Relaxed surfaces of In3N2 (P3m1)

Miller indices refer to the conventional cell with roughly a = 3.5 Å, c = 25.3 Å. A slab's termination, or an adsorbate's site, needn't be the most stable one. Unless it was free, the lattice is the bulk crystal's, which may come from another functional.

A (0001) slab (9 In and 6 N atoms), relaxed in r2SCAN+rVV10 with the first 10 atoms held:
15
Lattice="3.5432 0 0 -1.7716 3.0685 0 0 0 36.638" pbc="T T F"
N 0 2.046 12.208
In 0 0 12.907
N 0 0 15.066
In 0 2.046 15.758
N 0 2.046 17.921
In 0 0 18.607
N 0 0 20.775
In 0 2.046 21.455
N 0 2.046 23.628
In 0 0 24.342
In 0 0 7.158
N 0 0 9.359
In 0 2.046 10.05
In 0 0 27.243
In 1.772 1.023 29.74

A (10-11) slab (36 In and 24 N atoms), relaxed in r2SCAN+rVV10 with the first 23 atoms held:
60
Lattice="3.5432 0 0 1.7716 24.7772 0 0 0 26.5278" pbc="T T F"
N 1.772 7.2 11.193
In 3.543 2.1 11.587
In 1.772 10.714 11.631
N 3.543 4.237 11.854
N 1.772 12.865 11.9
In 3.543 21.618 11.961
In 3.543 7.76 12.293
In 1.772 16.405 12.342
N 3.543 9.907 12.561
In 1.772 19.258 12.698
In 3.543 13.413 12.999
N 3.543 15.569 13.268
In 1.772 23.762 13.26
N 3.543 1.139 13.529
In 3.543 4.678 13.97
N 3.543 6.82 14.238
In 1.772 1.72 14.632
In 3.543 10.334 14.676
N 1.772 3.857 14.899
N 3.543 12.485 14.945
In 1.772 21.238 15.006
In 1.772 7.38 15.338
In 3.543 16.024 15.386
In 1.772 24.65 6.729
N 3.543 1.761 7.539
In 3.543 5.463 8.181
N 3.543 7.503 8.186
In 1.772 2.33 8.484
In 1.772 22.26 8.512
N 1.772 4.48 8.824
In 3.543 11.261 8.872
N 3.543 13.302 8.907
In 1.772 8.102 9.148
N 1.772 10.247 9.469
In 3.543 17.053 9.505
In 3.543 19.947 9.461
In 1.772 13.865 9.895
N 1.772 16.028 10.197
In 3.543 24.122 10.202
N 1.772 1.46 10.546
In 1.772 5.064 10.961
N 1.772 9.532 15.605
In 3.543 18.892 15.657
In 1.772 13.09 15.989
N 1.772 15.236 16.297
N 1.772 0.591 16.584
In 3.543 23.206 16.576
In 1.772 4.25 17.092
N 1.772 6.391 17.318
In 3.543 1.451 17.438
In 1.772 9.989 17.793
N 3.543 3.428 17.886
N 1.772 12.145 17.988
In 3.543 7.224 18.154
In 1.772 18.686 18.239
In 1.772 15.805 18.483
In 3.543 21.066 18.524
N 3.543 9.204 18.619
In 3.543 12.987 18.802
N 3.543 14.979 19.252

A (11-24) slab (63 In and 42 N atoms), relaxed in r2SCAN+rVV10 with the first 54 atoms held:
105
Lattice="6.137 0 0 0 25.5873 0 0 0 29.3096" pbc="T T F"
In 1.023 21.669 11.643
N 2.046 15.567 11.728
N 5.114 9.593 11.85
In 0 16.253 11.926
N 2.046 3.613 11.97
In 3.069 10.252 12.04
In 0 4.284 12.163
In 3.069 23.868 12.277
N 3.069 12.335 12.64
In 0 19.016 12.722
N 0 6.359 12.761
In 5.114 12.988 12.829
N 3.069 0.367 12.878
In 2.046 7.024 12.953
In 5.114 1.052 13.076
In 4.091 21.178 13.345
N 5.114 15.076 13.43
N 2.046 9.102 13.552
In 3.069 15.762 13.628
N 5.114 3.122 13.672
In 0 9.761 13.742
In 3.069 3.793 13.866
In 0 23.377 13.979
N 0 11.844 14.343
In 3.069 18.525 14.424
N 3.069 5.868 14.464
In 2.046 12.498 14.531
N 0 25.464 14.581
In 5.114 6.533 14.655
In 2.046 0.561 14.778
In 1.023 20.688 15.048
N 2.046 14.585 15.133
N 5.114 8.612 15.255
In 0 15.272 15.33
N 2.046 2.631 15.375
In 3.069 9.27 15.444
In 0 3.303 15.568
In 3.069 22.887 15.682
N 3.069 11.354 16.045
In 0 18.035 16.127
N 0 5.377 16.166
In 5.114 12.007 16.233
N 3.069 24.973 16.283
In 2.046 6.042 16.358
In 5.114 0.071 16.48
N 5.114 14.095 16.835
In 4.091 20.197 16.75
N 2.046 8.121 16.957
In 3.069 14.781 17.033
N 5.114 2.141 17.077
In 0 8.78 17.147
In 3.069 2.812 17.27
In 0 22.396 17.384
N 0 10.863 17.747
In 5.878 25.114 7.465
N 6.099 1.591 7.804
In 1.795 2.424 8.239
N 2.051 4.455 8.548
In 2.86 24.663 8.94
In 0.189 5.269 8.983
N 6.121 7.293 9.34
N 3.047 1.218 9.504
In 5.058 1.958 9.629
In 1.865 8.065 9.778
N 2.07 10.088 10.149
In 4.055 21.881 10.1
N 5.104 4.038 10.254
In 3.081 4.74 10.399
In 0.166 10.822 10.561
In 6.091 24.331 10.601
In 3.109 17.386 10.845
N 6.1 12.858 10.919
N 3.075 6.817 11.037
N 6.117 0.839 11.205
In 5.101 7.512 11.208
In 1.889 13.516 11.33
In 2.018 1.526 11.397
In 2.76 17.653 17.371
N 3.07 4.878 17.878
In 2.029 11.555 17.92
N 6.114 24.399 17.901
In 1.829 25.322 18.007
In 5.097 5.556 18.103
N 2.028 13.64 18.507
N 5.106 7.637 18.676
In 0.006 14.352 18.718
N 2.064 1.63 18.757
In 0.178 2.512 18.823
In 3.081 8.328 18.894
In 1.102 20.064 18.87
In 6.086 17.312 19.218
N 3.066 10.418 19.451
N 6.107 4.403 19.593
In 1.859 5.276 19.612
In 5.087 11.116 19.67
In 4.006 19.687 19.824
N 5.091 13.222 20.215
In 3.139 16.822 20.206
N 2.066 7.173 20.375
In 0.184 8.061 20.404
In 3.066 13.932 20.446
N 6.109 9.966 21.157
In 1.848 10.871 21.17
N 1.994 12.806 21.862
In 0.031 13.555 22.122

A (10-10) slab (36 In and 24 N atoms), relaxed in r2SCAN+rVV10 with the first 23 atoms held:
60
Lattice="3.5432 0 0 0 24.5865 0 0 0 25.5912" pbc="T T F"
N 0 1.914 11.261
In 0 5.48 11.261
N 0 7.639 11.261
In 0 11.18 11.261
N 0 13.348 11.261
In 0 16.915 11.261
In 0 19.79 11.261
In 0 24.329 11.261
In 1.772 2.627 12.284
N 1.772 4.781 12.284
In 1.772 8.331 12.284
N 1.772 10.494 12.284
In 1.772 14.028 12.284
N 1.772 16.2 12.284
In 0 22.041 13.307
N 1.772 1.914 14.33
In 1.772 5.48 14.33
N 1.772 7.639 14.33
In 1.772 11.18 14.33
N 1.772 13.348 14.33
In 1.772 16.915 14.33
In 1.772 19.79 14.33
In 1.772 24.329 14.33
In 0 22.118 6.851
In 1.772 24.352 7.871
In 1.772 19.959 8.024
N 1.772 1.767 8.249
N 1.772 7.588 8.229
N 1.772 13.39 8.222
In 1.772 5.562 8.447
In 1.772 11.361 8.44
In 1.772 17.127 8.376
In 0 2.477 9.125
In 0 8.284 9.128
In 0 14.053 9.147
N 0 4.648 9.195
N 0 10.447 9.176
N 0 16.224 9.191
In 1.772 22.133 10.11
In 0 2.633 15.341
N 0 4.788 15.342
In 0 8.381 15.297
In 0 14.085 15.285
N 0 16.254 15.328
N 0 10.538 15.355
In 1.772 22.45 16.672
In 0 20.049 16.909
N 0 1.89 17.429
N 0 7.668 17.388
N 0 13.444 17.399
In 0 17.163 17.395
In 0 5.518 17.456
In 0 11.276 17.48
In 1.772 8.577 18.124
In 1.772 14.409 18.067
In 1.772 2.842 18.163
N 1.772 16.443 18.269
In 0 24.432 18.255
N 1.772 4.86 18.38
N 1.772 10.597 18.384

A (11-23) slab (63 In and 42 N atoms), relaxed in r2SCAN+rVV10 with the first 50 atoms held:
105
Lattice="6.137 0 0 3.0685 25.1544 0 0 0 28.9654" pbc="T T F"
N 2.046 3.924 11.698
In 6.137 4.607 11.845
N 3.069 12.672 11.776
In 5.114 13.337 11.92
In 4.091 21.543 11.881
N 6.137 6.718 12.302
In 2.046 7.394 12.448
N 5.114 15.46 12.379
In 6.137 23.78 12.365
In 3.069 16.159 12.53
N 3.069 0.748 12.824
N 2.046 9.509 12.905
In 5.114 1.445 12.974
In 6.137 10.179 13.05
In 3.069 18.969 13.137
N 5.114 3.55 13.429
N 6.137 12.298 13.508
In 3.069 4.233 13.577
In 7.16 21.169 13.613
In 2.046 12.962 13.651
N 3.069 6.343 14.033
N 2.046 15.086 14.111
In 3.069 23.406 14.096
In 5.114 7.02 14.179
In 6.137 15.784 14.261
N 6.137 0.374 14.555
N 5.114 9.134 14.636
In 2.046 1.07 14.706
In 3.069 9.804 14.781
In 6.137 18.595 14.869
N 2.046 3.176 15.161
N 3.069 11.924 15.239
In 6.137 3.859 15.309
In 4.091 20.794 15.345
In 5.114 12.588 15.383
N 6.137 5.969 15.765
N 5.114 14.712 15.842
In 6.137 23.031 15.828
In 2.046 6.646 15.911
In 3.069 15.41 15.993
N 3.069 -0.001 16.287
In 5.114 0.696 16.437
N 2.046 8.76 16.368
In 6.137 9.43 16.513
In 3.069 18.22 16.601
N 5.114 2.801 16.893
In 3.069 3.484 17.04
N 6.137 11.549 16.971
In 2.046 12.214 17.115
In 7.16 20.42 17.076
In 9.023 24.748 7.235
N 6.123 1.647 7.672
In 1.821 2.512 8.035
N 2.063 4.553 8.222
In 6.323 5.366 8.601
N 6.114 7.405 8.818
In 5.959 24.41 8.789
In 1.863 8.195 9.201
N 3.072 1.382 9.379
N 2.071 10.234 9.419
In 5.085 2.107 9.467
In 6.316 11.007 9.804
N 5.111 4.221 9.96
N 6.097 13.041 10.043
In 3.09 4.941 10.055
In 7.4 22.123 10.176
In 1.838 13.833 10.442
In 3.374 24.199 10.444
N 3.073 7.047 10.554
In 5.098 7.753 10.668
N 2.016 15.871 10.708
N 6.136 1.088 11.124
In 6.301 16.744 11.097
In 6.217 19.628 11.145
N 5.106 9.861 11.159
In 2.04 1.817 11.253
In 3.078 10.561 11.275
N 3.071 5.585 17.508
N 2.064 14.35 17.561
In 5.099 6.28 17.684
In 6.171 15.057 17.669
In 3.048 22.596 17.833
In 5.911 17.907 17.92
N 3.047 24.658 17.926
In 1.827 0.447 17.986
N 5.107 8.396 18.121
In 3.082 9.094 18.295
N 2.056 2.393 18.594
In 6.315 3.29 18.611
N 3.065 11.219 18.742
In 5.091 11.922 18.888
In 4.102 20.17 19.038
In 1.862 6.096 19.211
N 6.106 5.229 19.251
N 5.122 14.065 19.288
In 3.111 14.787 19.444
In 6.33 8.929 19.813
In 2.532 17.708 19.826
N 2.071 8.037 19.851
In 6.949 20.196 20.263
N 6.109 10.875 20.446
In 1.82 11.819 20.407
In 6.346 14.834 20.938
N 2.018 13.794 20.977
In 5.499 17.628 21

A (11-22) slab (54 In and 36 N atoms), relaxed in r2SCAN+rVV10 with the first 38 atoms held:
90
Lattice="6.137 0 0 0 24.8405 0 0 0 25.967" pbc="T T F"
N 3.069 12.959 10.864
N 0 1.389 10.987
In 5.114 13.632 10.961
In 2.046 2.095 11.088
N 5.114 15.782 11.271
N 2.046 4.227 11.396
In 3.069 16.489 11.373
In 0 4.918 11.495
N 0 7.055 11.803
In 3.069 19.335 11.783
In 2.046 7.74 11.902
In 1.023 21.563 12.104
N 2.046 9.881 12.211
In 0 10.56 12.308
In 3.069 23.828 12.43
N 0 12.706 12.618
N 3.069 1.136 12.74
In 2.046 13.379 12.715
In 5.114 1.842 12.842
N 2.046 15.529 13.024
N 5.114 3.974 13.149
In 0 16.236 13.126
In 3.069 4.666 13.249
In 0 19.082 13.537
N 3.069 6.802 13.557
In 5.114 7.488 13.655
In 4.091 21.31 13.858
N 5.114 9.629 13.964
In 3.069 10.307 14.062
In 0 23.575 14.184
N 3.069 12.453 14.371
N 0 0.884 14.494
In 5.114 13.126 14.468
In 2.046 1.589 14.595
N 5.114 15.277 14.778
N 2.046 3.721 14.903
In 3.069 15.984 14.88
In 0 4.413 15.002
In 5.856 24.534 7.153
N 6.123 1.734 7.496
In 1.823 2.616 7.817
N 2.059 4.659 7.88
In 0.173 5.481 8.201
N 6.107 7.527 8.28
In 3.088 24.347 8.363
In 1.865 8.326 8.603
N 2.074 10.373 8.681
In 0.827 22.225 8.663
In 0.181 11.168 9.008
N 6.099 13.214 9.11
N 3.052 1.533 9.226
In 5.075 2.283 9.272
In 1.837 14.035 9.457
N 5.107 4.416 9.631
N 2.003 16.09 9.58
In 3.086 5.145 9.69
In 0.156 16.994 9.916
N 3.072 7.275 10.034
In 5.829 19.829 10.01
In 5.097 7.988 10.107
In 3.664 21.916 10.129
N 5.108 10.122 10.441
In 3.079 10.822 10.512
In 5.947 24.088 10.755
In 2.873 18.865 15.069
N 0.003 6.541 15.323
In 2.028 7.249 15.45
N 2.036 9.39 15.741
In 0.84 21.194 15.815
In 0.011 10.098 15.868
In 3.072 23.323 15.989
N 3.044 0.536 16.182
In 4.902 1.463 16.156
N 6.122 12.252 16.175
In 2.018 12.943 16.267
N 5.128 3.444 16.634
In 3.242 4.329 16.583
N 2.033 15.106 16.558
In 0.016 15.806 16.621
In 5.638 18.717 16.761
In 4.933 7.164 16.987
N 3.037 6.309 17.085
In 3.26 10.025 17.395
In 3.795 20.92 17.382
N 5.14 9.146 17.49
In 4.868 12.963 17.792
N 3.03 12.009 17.895
N 5.041 14.979 18.224
In 3.232 16.03 18.156
In 2.063 18.755 18.352
